Relaxed structures from a DFT study of an adlayer of atomic P on Ni/Si-terminated NiSi(010) (axes b < a < c)

They can include metastable forms and reference structures, such as a clean host or a free molecule. Learned potentials proposed many of the starting structures, and made any amorphous part.

A slab (Ni40PSi40), relaxed in rev-vdW-DF2 with the first 32 atoms held:
81
Lattice="11.2008 0 0 -5.6004 10.3126 0 0 0 22.5" pbc="T T F"
Ni 1.742 0.04 6
Ni 7.342 0.04 6
Si -0.473 0.931 6
Si 5.128 0.931 6
Ni 1.058 2.618 6
Ni 6.659 2.618 6
Si 3.273 3.509 6
Si 8.873 3.509 6
Ni 1.742 5.196 6
Ni 7.343 5.196 6
Si -0.473 6.087 6
Si 5.128 6.087 6
Ni 1.058 7.774 6
Ni 6.659 7.774 6
Si -2.328 8.666 6
Si 3.273 8.666 6
Si 2.328 1.647 7.682
Si 7.928 1.647 7.682
Ni -1.058 2.538 7.682
Ni 4.542 2.538 7.682
Si 0.473 4.225 7.682
Si 6.073 4.225 7.682
Ni -1.742 5.117 7.682
Ni 3.858 5.117 7.682
Si -3.273 6.803 7.682
Si 2.328 6.803 7.682
Ni -1.058 7.695 7.682
Ni 4.542 7.695 7.682
Si 0.473 9.382 7.682
Si 6.073 9.382 7.682
Ni -1.742 10.273 7.682
Ni 3.858 10.273 7.682
Si -0.45 0.944 9.337
Ni 1.068 2.637 9.344
Si 8.862 3.514 9.332
Ni 1.761 5.202 9.346
Ni 7.344 5.199 9.337
Si -0.446 6.098 9.34
Si 5.14 6.098 9.346
Ni 7.323 0.048 9.386
Ni 1.749 0.052 9.362
Si 5.117 0.941 9.367
Ni 6.648 2.627 9.361
Si 3.282 3.507 9.364
Ni 1.058 7.791 9.363
Ni 6.662 7.792 9.374
Si -2.33 8.68 9.359
Si 3.26 8.67 9.353
Si 2.311 1.65 11.049
Si 7.964 1.682 11.021
Ni -1.059 2.556 10.994
Si 0.482 4.227 11.029
Si 6.069 4.213 11.036
Ni -1.709 5.115 10.99
Ni 3.884 5.12 11.021
Si -3.248 6.772 11.004
Si 2.344 6.786 11.034
Ni -1.079 7.691 11.04
Ni 4.537 7.696 11.032
Si 6.052 9.403 11.046
Ni -1.743 10.279 11.039
Ni 3.866 10.289 10.986
Ni 4.521 2.533 11.076
Si 0.432 9.379 11.062
Ni 7.371 0.097 12.517
Ni 6.686 7.793 12.52
Ni 1.721 0.083 12.627
Si -0.414 0.922 12.638
Ni 1.041 2.672 12.592
Ni 6.706 2.671 12.585
Ni 1.736 5.229 12.589
Ni 7.361 5.222 12.566
Ni 1.066 7.789 12.557
Si 3.179 8.658 12.633
Si 5.243 0.93 12.72
Si 3.189 3.506 12.678
Si 8.85 3.504 12.683
Si -0.404 6.046 12.67
Si 5.223 6.061 12.656
Si -2.373 8.535 12.75
P 3.553 0.046 13.97

A slab (Ni40PSi40), relaxed in rev-vdW-DF2 with the first 32 atoms held:
81
Lattice="11.2008 0 0 -5.6004 10.3126 0 0 0 22.5" pbc="T T F"
Ni 1.742 0.04 6
Ni 7.342 0.04 6
Si -0.473 0.931 6
Si 5.128 0.931 6
Ni 1.058 2.618 6
Ni 6.659 2.618 6
Si 3.273 3.509 6
Si 8.873 3.509 6
Ni 1.742 5.196 6
Ni 7.343 5.196 6
Si -0.473 6.087 6
Si 5.128 6.087 6
Ni 1.058 7.774 6
Ni 6.659 7.774 6
Si -2.328 8.666 6
Si 3.273 8.666 6
Si 2.328 1.647 7.682
Si 7.928 1.647 7.682
Ni -1.058 2.538 7.682
Ni 4.542 2.538 7.682
Si 0.473 4.225 7.682
Si 6.073 4.225 7.682
Ni -1.742 5.117 7.682
Ni 3.858 5.117 7.682
Si -3.273 6.803 7.682
Si 2.328 6.803 7.682
Ni -1.058 7.695 7.682
Ni 4.542 7.695 7.682
Si 0.473 9.382 7.682
Si 6.073 9.382 7.682
Ni -1.742 10.273 7.682
Ni 3.858 10.273 7.682
Ni 1.743 0.052 9.347
Ni 7.347 0.051 9.339
Si -0.45 0.946 9.328
Si 5.134 0.961 9.335
Ni 1.069 2.642 9.345
Si 8.858 3.533 9.333
Si -0.456 6.081 9.342
Si -2.348 8.665 9.34
Si 3.258 8.658 9.34
Ni 6.646 2.636 9.373
Si 3.294 3.517 9.383
Ni 1.757 5.21 9.366
Ni 7.335 5.207 9.375
Si 5.128 6.077 9.371
Ni 1.059 7.78 9.359
Ni 6.664 7.778 9.393
Si 2.32 1.645 11.036
Si 7.955 1.651 11.015
Ni -1.079 2.557 10.978
Si 0.476 4.215 11.021
Ni -1.714 5.12 11.033
Ni -1.072 7.69 10.991
Ni 4.524 7.686 11.019
Si 0.465 9.374 10.991
Si 6.024 9.396 11.016
Ni -1.734 10.287 10.966
Ni 3.87 10.27 10.959
Ni 4.502 2.514 11.115
Si 6.062 4.192 11.074
Ni 3.877 5.12 11.082
Si -3.23 6.803 11.074
Si 2.306 6.822 11.095
Ni 7.411 0.052 12.507
Ni 6.681 7.851 12.549
Ni 1.647 0.109 12.554
Ni 1.015 2.642 12.572
Ni 6.669 2.582 12.588
Ni 1.736 5.219 12.586
Ni 7.367 5.207 12.584
Si 5.238 0.787 12.719
Si -0.503 0.936 12.666
Si 8.802 3.438 12.677
Si 3.149 3.475 12.715
Si -0.368 6.012 12.658
Si 5.253 6.097 12.663
Ni 0.95 7.888 12.718
Si 3.219 8.621 12.677
Si -2.388 8.77 12.684
P -0.536 9.098 13.992

A slab (Ni40P4Si40), relaxed in rev-vdW-DF2 with the first 32 atoms held:
84
Lattice="11.2008 0 0 -5.6004 10.3126 0 0 0 22.5" pbc="T T F"
Ni 1.742 0.04 6
Ni 7.342 0.04 6
Si -0.473 0.931 6
Si 5.128 0.931 6
Ni 1.058 2.618 6
Ni 6.659 2.618 6
Si 3.273 3.509 6
Si 8.873 3.509 6
Ni 1.742 5.196 6
Ni 7.343 5.196 6
Si -0.473 6.087 6
Si 5.128 6.087 6
Ni 1.058 7.774 6
Ni 6.659 7.774 6
Si -2.328 8.666 6
Si 3.273 8.666 6
Si 2.328 1.647 7.682
Si 7.928 1.647 7.682
Ni -1.058 2.538 7.682
Ni 4.542 2.538 7.682
Si 0.473 4.225 7.682
Si 6.073 4.225 7.682
Ni -1.742 5.117 7.682
Ni 3.858 5.117 7.682
Si -3.273 6.803 7.682
Si 2.328 6.803 7.682
Ni -1.058 7.695 7.682
Ni 4.542 7.695 7.682
Si 0.473 9.382 7.682
Si 6.073 9.382 7.682
Ni -1.742 10.273 7.682
Ni 3.858 10.273 7.682
Si 3.263 3.526 9.345
Si 8.862 3.527 9.344
Si -2.338 8.683 9.345
Si 3.263 8.683 9.345
Ni 1.742 0.056 9.367
Ni 7.343 0.056 9.367
Si -0.474 0.936 9.351
Si 5.126 0.936 9.351
Ni 1.061 2.625 9.363
Ni 6.661 2.625 9.363
Ni 1.742 5.212 9.367
Ni 7.343 5.212 9.367
Si -0.474 6.093 9.351
Si 5.125 6.093 9.352
Ni 1.061 7.781 9.363
Ni 6.661 7.781 9.363
Ni -1.071 2.531 10.986
Ni 4.529 2.531 10.989
Si 0.44 4.222 10.99
Si 6.04 4.222 10.99
Ni -1.071 7.688 10.988
Ni 4.529 7.688 10.991
Si 0.44 9.378 10.99
Si 6.041 9.378 10.991
Si 2.347 1.664 11.052
Si 7.948 1.664 11.051
Ni -1.742 5.117 11.057
Ni 3.858 5.117 11.057
Si -3.253 6.82 11.051
Si 2.347 6.82 11.052
Ni -1.743 10.274 11.057
Ni 3.858 10.274 11.057
Ni 1.675 0.08 12.533
Ni 7.276 0.081 12.532
Ni 1.675 5.236 12.533
Ni 7.276 5.236 12.532
Ni 1.02 2.674 12.578
Ni 6.622 2.674 12.577
Ni 1.021 7.831 12.577
Ni 6.623 7.831 12.578
Si 5.138 0.833 12.74
Si 10.739 0.834 12.74
Si 3.149 3.497 12.659
Si 8.751 3.497 12.659
Si -0.463 5.989 12.74
Si 5.139 5.988 12.74
Si -2.451 8.654 12.659
Si 3.148 8.654 12.659
P -0.786 2.647 13.971
P 4.815 2.648 13.968
P -0.785 7.803 13.969
P 4.815 7.804 13.966

A slab (Ni40P4Si40), relaxed in rev-vdW-DF2 with the first 32 atoms held:
84
Lattice="11.2008 0 0 -5.6004 10.3126 0 0 0 22.5" pbc="T T F"
Ni 1.742 0.04 6
Ni 7.342 0.04 6
Si -0.473 0.931 6
Si 5.128 0.931 6
Ni 1.058 2.618 6
Ni 6.659 2.618 6
Si 3.273 3.509 6
Si 8.873 3.509 6
Ni 1.742 5.196 6
Ni 7.343 5.196 6
Si -0.473 6.087 6
Si 5.128 6.087 6
Ni 1.058 7.774 6
Ni 6.659 7.774 6
Si -2.328 8.666 6
Si 3.273 8.666 6
Si 2.328 1.647 7.682
Si 7.928 1.647 7.682
Ni -1.058 2.538 7.682
Ni 4.542 2.538 7.682
Si 0.473 4.225 7.682
Si 6.073 4.225 7.682
Ni -1.742 5.117 7.682
Ni 3.858 5.117 7.682
Si -3.273 6.803 7.682
Si 2.328 6.803 7.682
Ni -1.058 7.695 7.682
Ni 4.542 7.695 7.682
Si 0.473 9.382 7.682
Si 6.073 9.382 7.682
Ni -1.742 10.273 7.682
Ni 3.858 10.273 7.682
Ni 7.351 0.046 9.333
Ni 1.755 0.052 9.336
Si -0.453 0.934 9.334
Si 5.128 0.959 9.333
Si 8.847 3.545 9.337
Si -2.338 8.669 9.342
Si 3.261 8.662 9.325
Ni 1.069 2.631 9.366
Ni 6.651 2.634 9.366
Si 3.288 3.519 9.371
Ni 1.739 5.204 9.391
Ni 7.332 5.218 9.387
Si -0.481 6.088 9.358
Si 5.133 6.08 9.361
Ni 1.062 7.775 9.376
Ni 6.664 7.79 9.377
Si 2.36 1.633 11.02
Si 7.935 1.628 11.006
Ni -1.091 2.537 10.963
Ni 4.534 2.51 11.046
Si 0.402 4.232 10.997
Ni -1.075 7.689 11.007
Ni 4.552 7.702 10.973
Si 0.454 9.391 10.961
Si 6.057 9.411 11.015
Ni -1.724 10.277 11
Ni 3.868 10.255 10.988
Si 6.066 4.196 11.062
Ni -1.761 5.136 11.054
Ni 3.872 5.11 11.063
Si -3.274 6.834 11.081
Si 2.372 6.84 11.057
Ni 7.329 0.045 12.534
Ni 1.013 2.642 12.47
Ni 1.741 5.212 12.481
Ni 1.672 0.132 12.561
Ni 6.689 2.574 12.623
Ni 7.3 5.241 12.613
Ni 0.985 7.85 12.636
Ni 6.644 7.877 12.614
Si -0.492 0.938 12.67
Si 8.84 3.332 12.709
Si 3.136 3.468 12.68
Si -0.33 6.012 12.708
Si 5.159 6.036 12.692
Si 3.204 8.643 12.674
Si -2.422 8.744 12.667
Si 5.102 0.578 12.893
P 4.83 2.559 13.875
P -2.066 5.192 13.904
P 4.836 7.789 14.016
P -0.556 8.781 13.995

A slab (Ni40P4Si40), relaxed in rev-vdW-DF2 with the first 32 atoms held:
84
Lattice="11.2008 0 0 -5.6004 10.3126 0 0 0 22.5" pbc="T T F"
Ni 1.742 0.04 6
Ni 7.342 0.04 6
Si -0.473 0.931 6
Si 5.128 0.931 6
Ni 1.058 2.618 6
Ni 6.659 2.618 6
Si 3.273 3.509 6
Si 8.873 3.509 6
Ni 1.742 5.196 6
Ni 7.343 5.196 6
Si -0.473 6.087 6
Si 5.128 6.087 6
Ni 1.058 7.774 6
Ni 6.659 7.774 6
Si -2.328 8.666 6
Si 3.273 8.666 6
Si 2.328 1.647 7.682
Si 7.928 1.647 7.682
Ni -1.058 2.538 7.682
Ni 4.542 2.538 7.682
Si 0.473 4.225 7.682
Si 6.073 4.225 7.682
Ni -1.742 5.117 7.682
Ni 3.858 5.117 7.682
Si -3.273 6.803 7.682
Si 2.328 6.803 7.682
Ni -1.058 7.695 7.682
Ni 4.542 7.695 7.682
Si 0.473 9.382 7.682
Si 6.073 9.382 7.682
Ni -1.742 10.273 7.682
Ni 3.858 10.273 7.682
Si -0.457 0.945 9.332
Ni 1.064 2.631 9.348
Si 3.264 3.527 9.342
Si -0.466 6.103 9.349
Si 5.127 6.102 9.344
Ni 1.043 7.794 9.343
Si 3.251 8.666 9.342
Ni 1.751 0.042 9.362
Ni 7.328 0.047 9.366
Si 5.119 0.918 9.371
Ni 6.657 2.622 9.376
Si 8.872 3.519 9.352
Ni 1.741 5.218 9.364
Ni 7.338 5.203 9.374
Ni 6.67 7.785 9.372
Si -2.305 8.691 9.363
Si 2.332 1.633 11.013
Si 7.987 1.664 11.016
Ni -1.037 2.531 11.001
Ni 4.532 2.522 11.011
Si 0.489 4.218 11.019
Si 5.993 4.251 11.003
Ni -1.715 5.12 11.03
Ni 3.835 5.139 10.998
Si -3.215 6.819 11.004
Si 2.296 6.837 11.05
Ni -1.063 7.703 11.044
Ni 4.511 7.685 11.019
Si 6.025 9.385 10.994
Ni 3.857 10.27 10.982
Si 0.48 9.367 11.062
Ni -1.728 10.245 11.102
Ni 7.38 0.105 12.539
Ni 6.681 2.701 12.484
Ni 7.325 5.241 12.477
Ni 6.668 7.809 12.498
Ni 1.667 0.065 12.584
Ni 1.089 2.649 12.598
Ni 1.739 5.232 12.598
Si 10.713 0.793 12.705
Si 5.28 0.969 12.676
Si 3.256 3.391 12.68
Si 8.789 3.519 12.674
Si -0.41 5.955 12.681
Si 5.213 6.087 12.679
Ni 1.048 7.831 12.671
Si 3.203 8.651 12.662
Si -2.412 8.517 12.883
P 3.492 0.293 13.839
P -0.74 2.633 13.932
P 3.55 5.192 13.944
P -0.71 7.601 14.12

A slab (Ni40P4Si40), relaxed in rev-vdW-DF2 with the first 32 atoms held:
84
Lattice="11.2008 0 0 -5.6004 10.3126 0 0 0 22.5" pbc="T T F"
Ni 1.742 0.04 6
Ni 7.342 0.04 6
Si -0.473 0.931 6
Si 5.128 0.931 6
Ni 1.058 2.618 6
Ni 6.659 2.618 6
Si 3.273 3.509 6
Si 8.873 3.509 6
Ni 1.742 5.196 6
Ni 7.343 5.196 6
Si -0.473 6.087 6
Si 5.128 6.087 6
Ni 1.058 7.774 6
Ni 6.659 7.774 6
Si -2.328 8.666 6
Si 3.273 8.666 6
Si 2.328 1.647 7.682
Si 7.928 1.647 7.682
Ni -1.058 2.538 7.682
Ni 4.542 2.538 7.682
Si 0.473 4.225 7.682
Si 6.073 4.225 7.682
Ni -1.742 5.117 7.682
Ni 3.858 5.117 7.682
Si -3.273 6.803 7.682
Si 2.328 6.803 7.682
Ni -1.058 7.695 7.682
Ni 4.542 7.695 7.682
Si 0.473 9.382 7.682
Si 6.073 9.382 7.682
Ni -1.742 10.273 7.682
Ni 3.858 10.273 7.682
Si 5.135 0.96 9.333
Si -0.468 6.078 9.348
Si -2.361 8.683 9.326
Si 3.267 8.675 9.341
Ni 1.73 0.065 9.355
Ni 7.352 0.055 9.352
Si -0.482 0.943 9.357
Ni 1.055 2.633 9.361
Ni 6.669 2.627 9.377
Si 3.275 3.526 9.356
Si 8.866 3.52 9.351
Ni 1.752 5.211 9.362
Ni 7.341 5.205 9.39
Si 5.126 6.084 9.361
Ni 1.065 7.78 9.363
Ni 6.656 7.78 9.372
Ni -1.073 7.693 10.947
Si 2.337 1.679 11.04
Ni -1.079 2.531 11.005
Ni 4.52 2.526 11.004
Si 0.447 4.22 10.992
Si 6.049 4.192 11.034
Ni 4.531 7.688 11
Si 0.428 9.395 10.953
Si 6.043 9.376 10.994
Ni -1.751 10.299 10.985
Ni 3.856 10.257 11.048
Si 7.937 1.635 11.069
Ni -1.754 5.12 11.059
Ni 3.875 5.126 11.077
Si -3.244 6.838 11.065
Si 2.338 6.826 11.061
Ni 7.26 0.036 12.55
Ni 1.669 0.102 12.515
Ni 1.71 5.235 12.531
Ni 7.296 5.239 12.545
Ni 6.603 2.591 12.621
Ni 1.013 2.674 12.586
Ni 0.941 7.837 12.623
Ni 6.671 7.855 12.607
Si 10.716 0.81 12.747
Si 3.146 3.495 12.658
Si 8.719 3.472 12.661
Si -0.403 6.003 12.67
Si 3.15 8.635 12.673
Si -2.386 8.738 12.652
Si 5.161 6.018 12.753
Si 5.045 0.643 12.871
P 4.776 2.576 13.931
P -0.798 2.638 13.953
P 4.828 7.832 13.98
P -0.528 8.86 14.004

A slab (Ni40P6Si40), relaxed in rev-vdW-DF2 with the first 32 atoms held:
86
Lattice="11.2008 0 0 -5.6004 10.3126 0 0 0 22.5" pbc="T T F"
Ni 1.742 0.04 6
Ni 7.342 0.04 6
Si -0.473 0.931 6
Si 5.128 0.931 6
Ni 1.058 2.618 6
Ni 6.659 2.618 6
Si 3.273 3.509 6
Si 8.873 3.509 6
Ni 1.742 5.196 6
Ni 7.343 5.196 6
Si -0.473 6.087 6
Si 5.128 6.087 6
Ni 1.058 7.774 6
Ni 6.659 7.774 6
Si -2.328 8.666 6
Si 3.273 8.666 6
Si 2.328 1.647 7.682
Si 7.928 1.647 7.682
Ni -1.058 2.538 7.682
Ni 4.542 2.538 7.682
Si 0.473 4.225 7.682
Si 6.073 4.225 7.682
Ni -1.742 5.117 7.682
Ni 3.858 5.117 7.682
Si -3.273 6.803 7.682
Si 2.328 6.803 7.682
Ni -1.058 7.695 7.682
Ni 4.542 7.695 7.682
Si 0.473 9.382 7.682
Si 6.073 9.382 7.682
Ni -1.742 10.273 7.682
Ni 3.858 10.273 7.682
Si 5.123 0.969 9.339
Si -0.461 6.056 9.342
Si 5.139 6.054 9.341
Ni 6.651 7.779 9.33
Si -2.365 8.691 9.308
Si 3.248 8.699 9.316
Ni 1.737 0.072 9.363
Ni 7.356 0.069 9.355
Si -0.494 0.954 9.376
Ni 1.05 2.631 9.379
Ni 6.672 2.626 9.382
Si 3.269 3.518 9.358
Si 8.878 3.513 9.37
Ni 1.737 5.199 9.401
Ni 7.344 5.199 9.389
Ni 1.054 7.778 9.368
Ni -1.079 7.68 10.917
Ni 4.549 7.691 10.902
Si 0.417 9.411 10.94
Ni 4.515 2.534 11.008
Si 6.061 4.184 11.046
Ni -1.747 5.121 11.046
Si -3.266 6.849 11.032
Si 2.366 6.839 11.042
Si 6.057 9.369 10.965
Ni -1.747 10.295 10.999
Si 7.926 1.634 11.085
Si 2.325 1.667 11.07
Ni -1.107 2.528 11.052
Si 0.428 4.194 11.053
Ni 3.866 5.123 11.069
Ni 3.89 10.265 11.113
Ni 1.753 0.006 12.534
Ni 1.726 5.253 12.522
Ni 7.248 0.023 12.559
Ni 1.005 2.623 12.632
Ni 6.613 2.598 12.637
Ni 7.315 5.279 12.575
Si 5.214 6.085 12.615
Ni 0.986 7.869 12.586
Si 3.182 8.639 12.625
Si 3.128 3.491 12.652
Si -0.366 6.088 12.681
Ni 6.712 7.861 12.694
Si -2.232 8.708 12.669
Si 8.739 3.442 12.797
Si 10.696 0.644 12.937
Si 5.042 0.659 12.885
P 4.77 2.602 13.93
P -2.138 5.53 13.912
P -0.76 2.567 14.008
P 4.696 7.762 14.144
P -0.4 8.907 14.054
P -5.039 9.455 14.344

A slab (Ni40P6Si40), relaxed in rev-vdW-DF2 with the first 32 atoms held:
86
Lattice="11.2008 0 0 -5.6004 10.3126 0 0 0 22.5" pbc="T T F"
Ni 1.742 0.04 6
Ni 7.342 0.04 6
Si -0.473 0.931 6
Si 5.128 0.931 6
Ni 1.058 2.618 6
Ni 6.659 2.618 6
Si 3.273 3.509 6
Si 8.873 3.509 6
Ni 1.742 5.196 6
Ni 7.343 5.196 6
Si -0.473 6.087 6
Si 5.128 6.087 6
Ni 1.058 7.774 6
Ni 6.659 7.774 6
Si -2.328 8.666 6
Si 3.273 8.666 6
Si 2.328 1.647 7.682
Si 7.928 1.647 7.682
Ni -1.058 2.538 7.682
Ni 4.542 2.538 7.682
Si 0.473 4.225 7.682
Si 6.073 4.225 7.682
Ni -1.742 5.117 7.682
Ni 3.858 5.117 7.682
Si -3.273 6.803 7.682
Si 2.328 6.803 7.682
Ni -1.058 7.695 7.682
Ni 4.542 7.695 7.682
Si 0.473 9.382 7.682
Si 6.073 9.382 7.682
Ni -1.742 10.273 7.682
Ni 3.858 10.273 7.682
Si 8.858 3.508 9.336
Si -0.444 6.067 9.322
Ni 6.643 7.775 9.345
Si -2.363 8.688 9.315
Si 3.25 8.685 9.33
Ni 1.737 0.064 9.375
Ni 7.342 0.053 9.396
Si -0.494 0.94 9.365
Si 5.13 0.951 9.352
Ni 1.06 2.622 9.367
Ni 6.664 2.639 9.378
Si 3.283 3.536 9.361
Ni 1.755 5.212 9.398
Ni 7.345 5.213 9.364
Si 5.125 6.067 9.357
Ni 1.058 7.779 9.358
Ni -1.095 7.657 10.91
Si 6 9.385 10.948
Ni -1.097 2.526 10.995
Ni 4.548 2.563 11.003
Si 0.447 4.181 11.005
Ni -1.734 5.107 10.991
Si -3.284 6.809 11.05
Ni 4.505 7.68 10.964
Si 0.418 9.339 11.002
Ni -1.743 10.291 11.029
Si 2.351 1.687 11.06
Si 7.923 1.651 11.064
Si 6.124 4.248 11.071
Ni 3.908 5.133 11.114
Si 2.329 6.825 11.079
Ni 3.852 10.268 11.108
Ni 1.696 0.048 12.51
Ni 7.237 0.064 12.54
Ni 1.729 5.205 12.511
Ni 1.006 2.634 12.616
Ni 6.619 2.663 12.618
Ni 6.618 7.891 12.64
Si 3.085 8.648 12.646
Si -2.393 8.697 12.565
Si 5.109 0.827 12.736
Si 3.156 3.474 12.678
Si 8.74 3.453 12.67
Ni 7.459 5.319 12.737
Si -0.384 5.913 12.707
Si 5.279 6.037 12.702
Ni 0.918 7.784 12.66
Si 10.656 0.742 12.915
P 4.807 2.619 13.998
P -0.786 2.68 13.99
P 4.67 7.808 14.099
P -0.958 7.867 14.073
P -2.013 5.821 14.254
P -5.104 9.513 14.316

A slab (Ni40P6Si40), relaxed in rev-vdW-DF2 with the first 32 atoms held:
86
Lattice="11.2008 0 0 -5.6004 10.3126 0 0 0 22.5" pbc="T T F"
Ni 1.742 0.04 6
Ni 7.342 0.04 6
Si -0.473 0.931 6
Si 5.128 0.931 6
Ni 1.058 2.618 6
Ni 6.659 2.618 6
Si 3.273 3.509 6
Si 8.873 3.509 6
Ni 1.742 5.196 6
Ni 7.343 5.196 6
Si -0.473 6.087 6
Si 5.128 6.087 6
Ni 1.058 7.774 6
Ni 6.659 7.774 6
Si -2.328 8.666 6
Si 3.273 8.666 6
Si 2.328 1.647 7.682
Si 7.928 1.647 7.682
Ni -1.058 2.538 7.682
Ni 4.542 2.538 7.682
Si 0.473 4.225 7.682
Si 6.073 4.225 7.682
Ni -1.742 5.117 7.682
Ni 3.858 5.117 7.682
Si -3.273 6.803 7.682
Si 2.328 6.803 7.682
Ni -1.058 7.695 7.682
Ni 4.542 7.695 7.682
Si 0.473 9.382 7.682
Si 6.073 9.382 7.682
Ni -1.742 10.273 7.682
Ni 3.858 10.273 7.682
Si 5.123 0.971 9.341
Si 8.858 3.484 9.345
Si -0.434 6.066 9.315
Si 5.128 6.059 9.337
Ni 6.636 7.781 9.31
Si -2.383 8.699 9.293
Si 3.265 8.703 9.32
Ni 1.73 0.073 9.387
Ni 7.361 0.071 9.37
Si -0.489 0.932 9.378
Ni 1.053 2.627 9.393
Ni 6.668 2.628 9.39
Si 3.265 3.519 9.365
Ni 1.748 5.205 9.396
Ni 7.336 5.195 9.38
Ni 1.074 7.785 9.362
Ni -1.084 7.694 10.87
Ni 4.552 7.688 10.913
Si 0.413 9.398 10.922
Ni -1.094 2.51 11.013
Ni 4.52 2.551 11.012
Si 0.407 4.219 11.039
Ni -1.75 5.107 10.965
Si -3.259 6.846 10.966
Si 2.364 6.825 11.048
Si 6.087 9.344 11.016
Ni -1.734 10.284 11.002
Si 7.923 1.619 11.108
Si 2.328 1.655 11.098
Si 6.073 4.223 11.06
Ni 3.871 5.142 11.094
Ni 3.897 10.253 11.147
Ni 0.994 7.853 12.542
Ni 6.591 2.642 12.624
Ni 1.003 2.654 12.614
Si 3.11 3.547 12.646
Ni 1.621 5.286 12.56
Ni 7.407 5.317 12.612
Si 3.203 8.617 12.649
Ni -3.755 10.244 12.566
Ni 1.617 10.3 12.593
Si 8.72 3.468 12.656
Si 5.229 6.104 12.655
Si -0.534 6.187 12.675
Ni 6.778 7.806 12.715
Si 5.022 0.8 12.837
Si -2.003 8.659 12.811
Si 10.732 0.725 12.93
P -2.454 6.558 13.943
P -0.794 2.69 13.957
P 4.754 2.686 13.956
P -0.012 9.211 14.062
P 4.694 7.775 14.206
P -5.021 9.492 14.308

A slab (Ni40P6Si40), relaxed in rev-vdW-DF2 with the first 32 atoms held:
86
Lattice="11.2008 0 0 -5.6004 10.3126 0 0 0 22.5" pbc="T T F"
Ni 1.742 0.04 6
Ni 7.342 0.04 6
Si -0.473 0.931 6
Si 5.128 0.931 6
Ni 1.058 2.618 6
Ni 6.659 2.618 6
Si 3.273 3.509 6
Si 8.873 3.509 6
Ni 1.742 5.196 6
Ni 7.343 5.196 6
Si -0.473 6.087 6
Si 5.128 6.087 6
Ni 1.058 7.774 6
Ni 6.659 7.774 6
Si -2.328 8.666 6
Si 3.273 8.666 6
Si 2.328 1.647 7.682
Si 7.928 1.647 7.682
Ni -1.058 2.538 7.682
Ni 4.542 2.538 7.682
Si 0.473 4.225 7.682
Si 6.073 4.225 7.682
Ni -1.742 5.117 7.682
Ni 3.858 5.117 7.682
Si -3.273 6.803 7.682
Si 2.328 6.803 7.682
Ni -1.058 7.695 7.682
Ni 4.542 7.695 7.682
Si 0.473 9.382 7.682
Si 6.073 9.382 7.682
Ni -1.742 10.273 7.682
Ni 3.858 10.273 7.682
Si 5.152 0.947 9.319
Si 3.242 3.517 9.344
Ni 7.358 5.19 9.331
Si -0.449 6.093 9.33
Si 5.134 6.088 9.316
Ni 6.639 7.785 9.332
Si -2.378 8.681 9.302
Si 3.282 8.684 9.348
Ni 1.72 0.061 9.392
Ni 7.361 0.056 9.387
Si -0.485 0.933 9.389
Ni 1.054 2.63 9.405
Ni 6.678 2.626 9.393
Si 8.881 3.496 9.351
Ni 1.738 5.221 9.37
Ni 1.071 7.796 9.357
Ni -1.099 7.701 10.942
Ni -1.744 10.267 10.938
Ni -1.058 2.541 11.038
Ni 4.522 2.549 10.987
Si 0.435 4.258 11.045
Si 6.058 4.271 10.985
Ni -1.726 5.113 10.985
Ni 3.858 5.142 11.004
Si -3.288 6.781 10.97
Ni 4.55 7.664 10.952
Si 0.419 9.373 10.98
Si 7.947 1.645 11.098
Si 2.349 1.655 11.092
Si 2.357 6.836 11.05
Si 6.086 9.32 11.07
Ni 3.88 10.262 11.126
Ni 1.751 0.018 12.586
Si 5.186 0.919 12.632
Ni 1.078 2.712 12.615
Ni 6.55 2.711 12.632
Ni 7.378 5.222 12.628
Ni 1.62 5.319 12.579
Ni 6.659 7.677 12.629
Ni 1.043 7.854 12.629
Ni 1.696 10.308 12.611
Si 8.745 3.442 12.687
Si 3.183 3.623 12.668
Si -2.383 8.547 12.715
Si 3.272 8.599 12.674
Si -0.386 0.844 12.777
Si -0.545 6.26 12.758
Si 5.078 5.763 12.898
P -0.754 2.685 13.973
P 5.029 3.665 14.031
P -2.508 6.502 13.967
P 4.829 7.684 14.029
P 0.475 9.283 14.21
P -1.621 10.175 14.237
